Relaxed point defects in ZnGa (Cmcm)

Each is one defect in a periodic cell, named by the atoms that it adds and removes. Nearby atoms may have rearranged, and its site needn't be the most stable one. Unless it was free, the lattice is the bulk crystal's, which may come from another functional.

One interstitial O atom (Ga32OZn32), relaxed in r2SCAN with the lattice free:
65
Lattice="-10.8637 0.0005 -0.007 -4.0766 7.8773 -6.0245 -8.1554 -0.0014 -12.0508" pbc="T T T"
Zn -20.37 4.856 -15.755
Zn -17.674 4.827 -15.737
Ga -13.585 6.76 -14.382
Zn -19.024 2.997 -14.318
Zn -16.3 2.972 -14.315
Zn -13.581 2.999 -14.318
Zn -10.873 3.036 -14.319
Ga -16.301 6.738 -14.315
Ga -19.019 6.764 -14.255
Ga -10.871 6.809 -14.318
Zn -17.652 4.799 -12.879
Zn -14.929 4.828 -12.895
Zn -9.527 4.836 -12.863
Zn -12.234 4.856 -12.876
Ga -17.653 1.137 -12.767
Ga -14.944 1.124 -12.761
Ga -12.218 1.226 -12.704
Ga -9.522 1.192 -12.725
Zn -16.268 3.066 -11.329
Zn -13.596 3.093 -11.321
Zn -10.878 3.112 -11.3
Zn -8.164 3.069 -11.335
Ga -16.265 6.658 -11.329
Ga -13.582 6.698 -11.328
Ga -10.887 6.701 -11.317
Ga -8.167 6.675 -11.327
Ga -12.237 1.09 -9.856
Ga -9.505 1.147 -9.851
Zn -6.792 4.779 -9.892
Ga -14.94 1.143 -9.802
Ga -6.789 1.177 -9.838
Zn -12.24 4.796 -9.775
Zn -9.511 4.827 -9.783
Zn -14.93 4.813 -9.745
Zn -16.286 3.019 -8.287
Zn -13.564 2.953 -8.269
Zn -10.886 2.951 -8.322
Zn -8.164 3.018 -8.3
O -6.793 6.046 -8.289
Ga -13.514 6.74 -8.296
Ga -10.927 6.738 -8.308
Ga -16.043 7.041 -8.32
Ga -8.401 7.048 -8.244
Ga -9.512 1.143 -6.786
Zn -14.933 4.829 -6.806
Zn -12.209 4.799 -6.817
Zn -9.523 4.813 -6.847
Ga -14.944 1.149 -6.738
Ga -12.213 1.095 -6.729
Ga -6.798 1.174 -6.744
Zn -6.795 4.775 -6.69
Zn -13.569 3.113 -5.282
Zn -10.856 3.097 -5.261
Zn -8.184 3.068 -5.26
Ga -13.56 6.7 -5.271
Ga -10.866 6.693 -5.258
Ga -8.184 6.655 -5.256
Ga -5.417 6.678 -5.256
Zn -5.421 3.069 -5.249
Ga -12.232 1.217 -3.876
Ga -4.065 1.185 -3.858
Ga -9.506 1.132 -3.825
Ga -6.796 1.144 -3.822
Zn -6.798 4.8 -3.712
Zn -4.062 4.838 -3.721
